Relaxed structures: Pbam Ca2SnO4(010) on Cm ScAl3N4(010) [wurtzite (11-20)]

6 cells of Ca2SnO4(010) on 2 of ScAl3N4(010), with [10-3] along [001]; the film is strained by +2.1% and −1.7% in the plane and +0.0% along its normal. The learned potential PET-MAD placed the film on the substrate, for up to three pairs of terminations. DFT then relaxed up to 6 Å on each side of the interface, with the rest of the substrate held and the rest of the film rigid, and the same atoms of each slab alone.

The strained slab of Pbam Ca2SnO4(010) alone (48 Ca, 96 O and 24 Sn atoms), relaxed in r2SCAN+rVV10:
168
Lattice="-11.1839 0 0 -5.5923 -10.1111 0 0 0 32" pbc="T T F"
Ca -15.096 -9.033 7.087
O -6.047 -8.598 7.069
Ca -12.3 -7.348 7.087
O -14.435 -6.912 7.07
Ca -9.504 -5.662 7.087
O -11.639 -5.227 7.07
Ca -6.708 -3.977 7.087
O -8.843 -3.542 7.07
Ca -3.912 -2.292 7.087
O -6.047 -1.857 7.07
Ca -1.116 -0.607 7.086
O -3.251 -0.172 7.07
O -13.007 -9.431 8.039
O -10.211 -7.745 8.039
O -7.415 -6.06 8.039
O -4.619 -4.375 8.039
O -1.822 -2.69 8.039
O -10.21 -1.005 8.039
Ca -10.783 -10.095 8.196
Ca -7.987 -8.41 8.196
Ca -5.191 -6.724 8.196
Ca -13.579 -5.039 8.196
Ca -10.782 -3.354 8.196
Ca -7.986 -1.669 8.196
O -15.427 -8.523 9.506
O -12.631 -6.837 9.506
O -9.835 -5.152 9.507
O -7.039 -3.467 9.507
O -4.243 -1.782 9.506
O -1.447 -0.097 9.506
Sn -13.363 -8.806 9.953
Sn -10.567 -7.121 9.953
Sn -7.771 -5.436 9.953
Sn -4.975 -3.751 9.953
Sn -2.179 -2.065 9.953
Sn -10.567 -0.38 9.953
O -11.298 -9.091 10.413
O -8.502 -7.405 10.413
O -5.706 -5.72 10.413
O -2.91 -4.035 10.413
O -11.298 -2.349 10.413
O -8.501 -0.664 10.413
Ca -7.585 -9.182 11.703
Ca -4.789 -7.497 11.703
Ca -13.177 -5.811 11.703
Ca -10.381 -4.126 11.703
Ca -7.585 -2.441 11.703
Ca -4.789 -0.756 11.703
O -16.544 -9.822 11.824
O -13.748 -8.136 11.824
O -10.952 -6.451 11.824
O -8.156 -4.766 11.824
O -5.36 -3.081 11.824
O -2.564 -1.396 11.824
O -9.555 -8.976 12.899
O -6.759 -7.291 12.899
O -3.963 -5.606 12.899
O -12.351 -3.92 12.899
O -9.555 -2.235 12.899
O -6.759 -0.55 12.899
Ca -14.578 -10.026 13.018
Ca -11.782 -8.341 13.018
Ca -8.986 -6.656 13.018
Ca -6.19 -4.97 13.018
Ca -3.394 -3.285 13.018
Ca -11.782 -1.6 13.018
O -7.104 -9.928 14.301
O -15.492 -8.243 14.301
O -12.696 -6.558 14.301
O -9.9 -4.873 14.301
O -7.104 -3.187 14.301
O -4.308 -1.502 14.301
Sn -9.168 -9.642 14.774
Sn -6.372 -7.957 14.774
Sn -3.576 -6.272 14.774
Sn -11.964 -4.587 14.774
Sn -9.168 -2.901 14.774
Sn -6.372 -1.216 14.774
O -11.233 -9.356 15.247
O -8.437 -7.671 15.247
O -5.641 -5.986 15.247
O -2.845 -4.3 15.247
O -11.233 -2.615 15.247
O -8.437 -0.93 15.247
Ca -14.945 -9.258 16.531
Ca -12.149 -7.573 16.531
Ca -9.353 -5.888 16.531
Ca -6.557 -4.202 16.531
Ca -3.761 -2.517 16.531
Ca -0.965 -0.832 16.531
O -5.987 -8.623 16.649
O -14.374 -6.938 16.649
O -11.578 -5.253 16.649
O -8.782 -3.568 16.649
O -5.986 -1.883 16.649
O -3.19 -0.198 16.649
O -12.977 -9.466 17.739
O -10.181 -7.78 17.739
O -7.385 -6.095 17.739
O -4.589 -4.41 17.739
O -1.793 -2.725 17.739
O -10.181 -1.04 17.739
Ca -10.752 -10.101 17.858
Ca -7.956 -8.415 17.858
Ca -5.16 -6.73 17.858
Ca -13.548 -5.045 17.858
Ca -10.752 -3.36 17.858
Ca -7.956 -1.675 17.858
O -15.426 -8.512 19.142
O -12.63 -6.827 19.142
O -9.834 -5.142 19.142
O -7.038 -3.457 19.142
O -4.242 -1.772 19.142
O -1.446 -0.086 19.142
Sn -13.362 -8.799 19.614
Sn -10.566 -7.113 19.614
Sn -7.77 -5.428 19.614
Sn -4.974 -3.743 19.614
Sn -2.178 -2.058 19.614
Sn -10.566 -0.372 19.614
O -11.297 -9.086 20.05
O -8.501 -7.401 20.05
O -5.705 -5.716 20.05
O -2.909 -4.031 20.05
O -11.297 -2.346 20.05
O -8.501 -0.66 20.05
Ca -7.592 -9.169 21.295
Ca -4.796 -7.484 21.295
Ca -13.184 -5.798 21.295
Ca -10.388 -4.113 21.295
Ca -7.592 -2.428 21.295
Ca -4.796 -0.743 21.295
O -16.547 -9.807 21.488
O -13.751 -8.122 21.488
O -10.955 -6.437 21.488
O -8.159 -4.752 21.488
O -5.363 -3.066 21.488
O -2.567 -1.381 21.488
O -9.57 -8.955 22.496
O -6.774 -7.27 22.496
O -3.978 -5.585 22.496
O -12.366 -3.9 22.496
O -9.57 -2.214 22.496
O -6.774 -0.529 22.496
Ca -14.59 -10.017 22.76
Ca -11.794 -8.331 22.76
Ca -8.998 -6.646 22.76
Ca -6.202 -4.961 22.76
Ca -3.406 -3.276 22.76
Ca -11.794 -1.591 22.76
O -7.089 -9.948 23.953
O -15.477 -8.263 23.953
O -12.681 -6.578 23.953
O -9.885 -4.893 23.953
O -7.088 -3.207 23.953
O -4.293 -1.522 23.953
Sn -9.148 -9.678 24.317
Sn -6.352 -7.993 24.317
Sn -3.556 -6.308 24.317
Sn -11.944 -4.623 24.317
Sn -9.148 -2.938 24.317
Sn -6.352 -1.252 24.317
O -11.123 -9.555 24.927
O -8.327 -7.87 24.927
O -5.531 -6.184 24.927
O -2.735 -4.499 24.927
O -11.123 -2.814 24.927
O -8.327 -1.129 24.927

The interface (72 Al, 48 Ca, 96 N, 96 O, 24 Sc and 24 Sn atoms), relaxed in r2SCAN+rVV10:
360
Lattice="-11.1839 0 0 -5.5923 -10.1111 0 0 0 51.2" pbc="T T F"
Sc -8.468 -5.122 6.755
Sc -2.876 -5.122 6.755
N -6.631 -0.705 6.836
N -1.039 -0.705 6.836
N -12.135 -5.64 7.039
N -6.543 -5.64 7.039
N -13.919 -8.177 7.121
N -8.327 -8.177 7.121
N -8.405 -3.184 7.116
N -2.813 -3.184 7.116
Al -13.763 -9.981 7.205
Al -8.171 -9.981 7.205
Al -12.369 -2.451 7.24
Al -6.777 -2.451 7.24
Al -12.293 -7.402 7.332
Al -6.701 -7.402 7.332
N -9.457 -5.697 8.45
N -3.865 -5.697 8.45
Sc -11.158 -0.051 8.431
Sc -5.566 -0.051 8.431
Al -11.202 -5.015 8.528
Al -5.61 -5.015 8.528
N -11.178 -8.078 8.627
N -5.586 -8.078 8.627
Al -14.947 -7.564 8.576
Al -9.355 -7.564 8.576
N -11.183 -3.051 8.584
N -5.591 -3.051 8.584
Al -9.316 -2.51 8.572
Al -3.724 -2.51 8.572
N -9.179 -0.597 8.569
N -3.587 -0.597 8.569
Sc -8.412 -5.071 10.108
Sc -2.82 -5.071 10.108
N -6.603 -0.631 10.108
N -1.012 -0.631 10.108
Al -13.936 -10.076 10.176
Al -8.344 -10.076 10.176
N -13.956 -8.103 10.18
N -8.364 -8.103 10.18
Al -12.09 -7.496 10.217
Al -6.498 -7.496 10.217
N -12.001 -5.588 10.173
N -6.409 -5.588 10.173
N -8.4 -2.994 10.195
N -2.808 -2.994 10.195
Al -12.14 -2.508 10.201
Al -6.548 -2.508 10.201
N -11.182 -8.033 11.761
N -5.59 -8.033 11.761
Al -14.914 -7.567 11.761
Al -9.322 -7.567 11.761
N -9.426 -5.697 11.761
N -3.834 -5.697 11.761
Al -11.147 -5.003 11.761
Al -5.555 -5.003 11.761
N -11.145 -3.044 11.761
N -5.553 -3.044 11.761
Al -9.278 -2.43 11.761
Al -3.686 -2.43 11.761
N -9.187 -0.528 11.761
N -3.595 -0.528 11.761
Sc -11.183 -0.002 11.761
Sc -5.591 -0.002 11.761
Al -13.943 -10.059 13.362
Al -8.351 -10.059 13.362
N -13.941 -8.099 13.362
N -8.349 -8.099 13.362
Al -12.074 -7.486 13.362
Al -6.482 -7.486 13.362
N -11.983 -5.584 13.362
N -6.391 -5.584 13.362
Sc -13.979 -5.057 13.362
Sc -8.387 -5.057 13.362
N -8.386 -2.977 13.362
N -2.794 -2.977 13.362
Al -12.117 -2.511 13.362
Al -6.525 -2.511 13.362
N -6.63 -0.641 13.362
N -1.038 -0.641 13.362
N -11.182 -8.033 14.963
N -5.59 -8.033 14.963
Al -14.914 -7.567 14.963
Al -9.322 -7.567 14.963
N -9.426 -5.697 14.963
N -3.834 -5.697 14.963
Al -11.147 -5.003 14.963
Al -5.555 -5.003 14.963
N -11.145 -3.044 14.963
N -5.553 -3.044 14.963
Al -9.278 -2.43 14.963
Al -3.686 -2.43 14.963
N -9.187 -0.528 14.963
N -3.595 -0.528 14.963
Sc -11.183 -0.002 14.963
Sc -5.591 -0.002 14.963
Al -13.943 -10.059 16.564
Al -8.351 -10.059 16.564
N -13.941 -8.099 16.564
N -8.349 -8.099 16.564
Al -12.074 -7.486 16.564
Al -6.482 -7.486 16.564
N -11.983 -5.584 16.564
N -6.391 -5.584 16.564
Sc -13.979 -5.057 16.564
Sc -8.387 -5.057 16.564
N -8.386 -2.977 16.564
N -2.794 -2.977 16.564
Al -12.117 -2.511 16.564
Al -6.525 -2.511 16.564
N -6.63 -0.641 16.564
N -1.038 -0.641 16.564
N -11.182 -8.033 18.164
N -5.59 -8.033 18.164
Al -14.914 -7.567 18.164
Al -9.322 -7.567 18.164
N -9.426 -5.697 18.164
N -3.834 -5.697 18.164
Al -11.147 -5.003 18.164
Al -5.555 -5.003 18.164
N -11.145 -3.044 18.164
N -5.553 -3.044 18.164
Al -9.278 -2.43 18.164
Al -3.686 -2.43 18.164
N -9.187 -0.528 18.164
N -3.595 -0.528 18.164
Sc -11.183 -0.002 18.164
Sc -5.591 -0.002 18.164
Al -13.924 -10.075 19.727
N -13.939 -8.107 19.695
Al -12.079 -7.477 19.737
N -8.367 -3.028 19.746
N -2.785 -2.98 19.736
Al -12.117 -2.485 19.733
Al -8.361 -10.048 19.783
N -8.377 -8.072 19.806
Al -6.504 -7.508 19.759
N -11.99 -5.573 19.779
N -6.401 -5.606 19.782
Sc -8.401 -5.096 19.81
Sc -2.805 -5.054 19.793
Al -6.521 -2.529 19.77
N -6.594 -0.643 19.8
N -1.032 -0.606 19.793
Al -14.95 -7.568 21.226
N -5.621 -8.081 21.349
N -11.199 -8.005 21.326
N -11.153 -3.008 21.301
Al -9.263 -2.49 21.345
Al -3.691 -2.459 21.303
N -9.173 -0.612 21.259
Sc -11.194 -10.105 21.438
Al -9.375 -7.512 21.409
N -3.841 -5.71 21.401
Al -5.587 -5.075 21.418
Al -11.181 -4.95 21.392
N -5.547 -3.105 21.356
N -3.632 -0.539 21.359
Sc -11.166 -0.054 21.448
N -9.435 -5.63 21.487
N -13.916 -8.202 22.641
Al -13.871 -10.101 22.761
Al -12.189 -7.434 22.843
N -2.764 -3.061 22.881
Al -12.145 -2.426 22.861
Al -8.459 -10.033 23.018
Al -6.573 -7.632 22.951
N -12.057 -5.47 23.037
N -8.326 -2.993 22.998
Al -6.476 -2.627 22.976
N -1.153 -0.578 23.017
N -8.517 -8.054 23.109
N -6.424 -5.733 23.068
Sc -2.909 -5.185 23.138
N -6.601 -0.75 23.075
Sc -8.422 -5.089 23.181
Al -15.157 -8.177 24.048
Al -3.887 -2.412 24.156
N -10.954 -2.674 24.268
N -9.338 -0.146 24.266
N -11.521 -8.029 24.416
Al -9.204 -2.05 24.41
N -5.778 -8.382 24.519
Al -11.155 -4.495 24.489
N -5.395 -3.385 24.462
N -3.781 -0.645 24.489
Al -9.834 -7.443 24.558
N -3.779 -6.369 24.599
Al -5.384 -5.315 24.644
Sc -11.341 -9.989 24.715
N -9.623 -5.611 24.777
Sc -11.306 -0.371 24.812
Ca -7.385 -7.473 25.77
Ca -12.527 -6.494 26.096
O -8.62 -2.234 26.144
O -9.342 -8.287 26.178
O -6.135 -5.8 26.25
O -11.732 -4.345 26.292
Ca -6.42 -2.619 26.538
O -5.837 -0.461 26.626
Ca -9.514 -4.247 26.673
Ca -4.362 -7.404 26.781
Ca -3.486 -0.458 26.769
O -14.238 -5.756 27.124
O -11.345 -1.009 27.08
O -14.182 -9.242 27.568
O -3.03 -2.569 27.556
O -11.516 -7.571 27.845
O -8.646 -5.769 27.928
Sn -9.342 -1.095 27.938
Sn -12.152 -2.862 27.957
O -5.744 -3.994 28.108
Sn -12.166 -9.557 28.215
O -7.283 -7.985 28.207
Sn -9.457 -7.718 28.189
Sn -6.614 -5.889 28.332
Sn -3.671 -4.441 28.377
O -10.119 -2.991 28.558
O -7.397 -1.36 28.701
O -9.986 -9.679 28.753
O -4.779 -6.477 28.916
O -12.842 -4.463 29.03
Ca -6.463 -9.678 29.748
O -1.345 -1.816 29.756
O -9.866 -0.315 29.804
Ca -12.033 -6.424 29.909
Ca -14.808 -8.157 30.001
Ca -3.565 -1.395 30.045
O -12.594 -8.832 30.063
O -9.768 -7.074 30.086
Ca -9.237 -4.731 30.056
Ca -6.397 -3.05 30.096
O -7.057 -5.368 30.223
O -4.133 -3.694 30.199
Ca -10.679 -2.127 31.128
O -8.365 -9.574 31.165
O -5.63 -7.939 31.174
O -13.976 -6.243 31.161
O -11.167 -4.508 31.195
O -8.438 -2.817 31.183
O -5.601 -1.143 31.176
Ca -7.871 -0.548 31.233
Ca -10.623 -8.952 31.275
Ca -5.021 -5.615 31.307
Ca -2.172 -3.906 31.302
Ca -7.848 -7.257 31.394
O -14.332 -8.861 32.569
O -11.536 -7.176 32.569
O -8.74 -5.491 32.569
O -5.944 -3.806 32.569
O -3.148 -2.12 32.569
O -0.351 -0.435 32.569
Sn -5.212 -8.575 33.041
Sn -13.6 -6.89 33.041
Sn -10.804 -5.205 33.041
Sn -8.008 -3.52 33.041
Sn -5.212 -1.834 33.041
Sn -2.416 -0.149 33.041
O -10.072 -9.973 33.514
O -7.276 -8.288 33.514
O -4.48 -6.603 33.514
O -12.868 -4.918 33.514
O -10.072 -3.232 33.514
O -7.275 -1.547 33.514
Ca -13.783 -9.875 34.797
Ca -10.987 -8.19 34.797
Ca -8.191 -6.505 34.797
Ca -5.395 -4.82 34.797
Ca -2.599 -3.134 34.797
Ca -10.987 -1.449 34.797
O -16.01 -9.241 34.916
O -13.214 -7.556 34.916
O -10.418 -5.87 34.916
O -7.622 -4.185 34.916
O -4.826 -2.5 34.916
O -2.03 -0.815 34.916
O -11.815 -10.083 36.006
O -9.019 -8.398 36.006
O -6.223 -6.712 36.006
O -3.427 -5.027 36.006
O -11.815 -3.342 36.006
O -9.019 -1.657 36.006
Ca -6.792 -9.033 36.125
Ca -15.18 -7.348 36.125
Ca -12.384 -5.662 36.125
Ca -9.588 -3.977 36.125
Ca -6.792 -2.292 36.125
Ca -3.996 -0.607 36.125
O -14.266 -9.131 37.408
O -11.47 -7.445 37.408
O -8.674 -5.76 37.408
O -5.878 -4.075 37.408
O -3.082 -2.39 37.408
O -11.47 -0.705 37.408
Sn -12.203 -9.416 37.881
Sn -9.406 -7.731 37.881
Sn -6.61 -6.046 37.881
Sn -3.814 -4.361 37.881
Sn -12.202 -2.676 37.881
Sn -9.406 -0.991 37.881
O -10.137 -9.703 38.355
O -7.341 -8.018 38.355
O -4.545 -6.332 38.355
O -12.933 -4.647 38.355
O -10.137 -2.962 38.355
O -7.341 -1.277 38.355
Ca -6.425 -9.801 39.638
Ca -14.813 -8.116 39.638
Ca -12.017 -6.431 39.638
Ca -9.221 -4.745 39.638
Ca -6.425 -3.06 39.638
Ca -3.629 -1.375 39.638
O -12.59 -8.743 39.738
O -9.794 -7.058 39.738
O -6.997 -5.373 39.738
O -4.202 -3.688 39.738
O -1.405 -2.003 39.738
O -9.793 -0.318 39.738
O -8.397 -9.582 40.852
Ca -10.616 -8.964 40.911
O -5.601 -7.897 40.852
Ca -7.819 -7.279 40.911
O -13.989 -6.212 40.852
Ca -5.023 -5.594 40.911
O -11.193 -4.526 40.852
Ca -2.227 -3.908 40.911
O -8.397 -2.841 40.852
Ca -10.615 -2.223 40.911
O -5.601 -1.156 40.852
Ca -7.819 -0.538 40.911
O -14.338 -8.834 42.148
O -11.542 -7.149 42.148
O -8.746 -5.464 42.148
O -5.95 -3.779 42.148
O -3.154 -2.093 42.148
O -0.358 -0.408 42.148
Sn -5.212 -8.568 42.733
Sn -13.6 -6.883 42.733
Sn -10.804 -5.198 42.733
Sn -8.008 -3.513 42.733
Sn -5.212 -1.827 42.733
Sn -2.416 -0.142 42.733
O -10.099 -9.945 43.162
O -7.303 -8.26 43.162
O -4.507 -6.574 43.162
O -12.895 -4.889 43.162
O -10.099 -3.204 43.162
O -7.303 -1.519 43.162
Ca -13.76 -9.781 44.221
Ca -10.964 -8.096 44.221
Ca -8.168 -6.411 44.221
Ca -5.372 -4.726 44.221
Ca -2.576 -3.041 44.221
Ca -10.964 -1.355 44.221
O -15.856 -9.457 44.461
O -13.06 -7.772 44.461
O -10.264 -6.086 44.461
O -7.468 -4.401 44.461
O -4.672 -2.716 44.461
O -1.876 -1.031 44.461

The strained slab of Pbam Ca2SnO4(010) alone (48 Ca, 96 O and 24 Sn atoms), relaxed in r2SCAN+rVV10:
168
Lattice="-11.1839 0 0 -5.5923 -10.1111 0 0 0 32" pbc="T T F"
O -8.886 -8.602 6.989
O -6.09 -6.917 6.989
O -3.294 -5.232 6.989
O -11.682 -3.546 6.989
O -8.886 -1.861 6.989
O -6.09 -0.176 6.989
Ca -6.791 -8.925 7.242
Ca -15.179 -7.24 7.242
Ca -12.383 -5.554 7.242
Ca -9.587 -3.869 7.242
Ca -6.791 -2.184 7.242
Ca -3.995 -0.499 7.242
O -14.312 -9.094 8.282
O -11.516 -7.408 8.282
O -8.72 -5.723 8.282
O -5.924 -4.038 8.282
O -3.128 -2.353 8.282
O -11.516 -0.667 8.282
Sn -12.223 -9.395 8.714
Sn -9.426 -7.709 8.714
Sn -6.63 -6.024 8.714
Sn -3.834 -4.339 8.714
Sn -12.222 -2.654 8.714
Sn -9.426 -0.969 8.714
O -10.164 -9.661 9.303
O -7.367 -7.975 9.303
O -4.571 -6.29 9.303
O -12.959 -4.605 9.303
O -10.163 -2.92 9.303
O -7.367 -1.235 9.303
Ca -6.444 -9.786 10.556
O -12.614 -8.719 10.595
Ca -14.832 -8.101 10.556
O -9.818 -7.034 10.595
Ca -12.036 -6.415 10.556
O -7.022 -5.349 10.595
Ca -9.24 -4.73 10.556
O -4.226 -3.664 10.595
Ca -6.444 -3.045 10.556
O -1.43 -1.979 10.595
Ca -3.648 -1.36 10.556
O -9.818 -0.293 10.595
O -8.418 -9.57 11.722
O -5.622 -7.885 11.722
O -14.01 -6.2 11.722
O -11.214 -4.515 11.722
O -8.418 -2.83 11.722
O -5.622 -1.145 11.722
Ca -10.642 -8.937 11.806
Ca -7.846 -7.252 11.806
Ca -5.05 -5.567 11.806
Ca -2.254 -3.882 11.806
Ca -10.642 -2.196 11.806
Ca -7.846 -0.511 11.806
O -14.353 -8.849 13.111
O -11.557 -7.164 13.111
O -8.761 -5.478 13.111
O -5.965 -3.793 13.111
O -3.168 -2.108 13.111
O -0.372 -0.423 13.111
Sn -5.233 -8.563 13.583
Sn -13.621 -6.878 13.583
Sn -10.825 -5.192 13.583
Sn -8.029 -3.507 13.583
Sn -5.233 -1.822 13.583
Sn -2.437 -0.137 13.583
O -10.093 -9.961 14.056
O -7.297 -8.276 14.056
O -4.5 -6.59 14.056
O -12.888 -4.905 14.056
O -10.092 -3.22 14.056
O -7.296 -1.535 14.056
Ca -13.804 -9.863 15.339
Ca -11.008 -8.178 15.339
Ca -8.212 -6.492 15.339
Ca -5.416 -4.807 15.339
Ca -2.62 -3.122 15.339
Ca -11.008 -1.437 15.339
O -16.031 -9.228 15.459
O -13.235 -7.543 15.459
O -10.439 -5.858 15.459
O -7.643 -4.173 15.459
O -4.846 -2.488 15.459
O -2.05 -0.802 15.459
O -11.836 -10.07 16.548
O -9.04 -8.385 16.548
O -6.244 -6.7 16.548
O -3.448 -5.015 16.548
O -11.836 -3.33 16.548
O -9.04 -1.644 16.548
Ca -6.813 -9.021 16.668
Ca -15.201 -7.335 16.668
Ca -12.405 -5.65 16.668
Ca -9.609 -3.965 16.668
Ca -6.813 -2.28 16.668
Ca -4.017 -0.595 16.668
O -14.287 -9.118 17.95
O -11.491 -7.433 17.95
O -8.695 -5.748 17.95
O -5.899 -4.063 17.95
O -3.103 -2.377 17.95
O -11.491 -0.692 17.95
Sn -12.223 -9.404 18.424
Sn -9.427 -7.719 18.424
Sn -6.631 -6.034 18.424
Sn -3.835 -4.348 18.424
Sn -12.223 -2.663 18.424
Sn -9.427 -0.978 18.424
O -10.158 -9.69 18.897
O -7.362 -8.005 18.897
O -4.566 -6.32 18.897
O -12.954 -4.635 18.897
O -10.158 -2.95 18.897
O -7.362 -1.264 18.897
Ca -6.446 -9.788 20.18
Ca -14.834 -8.103 20.18
Ca -12.038 -6.418 20.18
Ca -9.242 -4.733 20.18
Ca -6.446 -3.048 20.18
Ca -3.65 -1.363 20.18
O -12.611 -8.731 20.281
O -9.815 -7.046 20.281
O -7.018 -5.361 20.281
O -4.222 -3.676 20.281
O -1.426 -1.99 20.281
O -9.814 -0.305 20.281
O -8.418 -9.569 21.395
O -5.622 -7.884 21.395
O -14.01 -6.199 21.395
O -11.214 -4.514 21.395
O -8.418 -2.829 21.395
O -5.622 -1.144 21.395
Ca -10.636 -8.951 21.453
Ca -7.84 -7.266 21.453
Ca -5.044 -5.581 21.453
Ca -2.248 -3.896 21.453
Ca -10.636 -2.211 21.453
Ca -7.84 -0.526 21.453
O -14.359 -8.822 22.69
O -11.563 -7.137 22.69
O -8.767 -5.451 22.69
O -5.971 -3.766 22.69
O -3.175 -2.081 22.69
O -0.379 -0.396 22.69
Sn -5.233 -8.556 23.276
Sn -13.621 -6.871 23.276
Sn -10.825 -5.186 23.276
Sn -8.029 -3.5 23.276
Sn -5.233 -1.815 23.276
Sn -2.437 -0.13 23.276
O -10.12 -9.932 23.704
O -7.324 -8.247 23.704
O -4.528 -6.562 23.704
O -12.916 -4.877 23.704
O -10.12 -3.192 23.704
O -7.324 -1.506 23.704
Ca -13.781 -9.769 24.763
Ca -10.985 -8.084 24.763
Ca -8.189 -6.399 24.763
Ca -5.393 -4.713 24.763
Ca -2.597 -3.028 24.763
Ca -10.985 -1.343 24.763
O -15.877 -9.444 25.003
O -13.081 -7.759 25.003
O -10.285 -6.074 25.003
O -7.489 -4.389 25.003
O -4.693 -2.704 25.003
O -1.897 -1.018 25.003
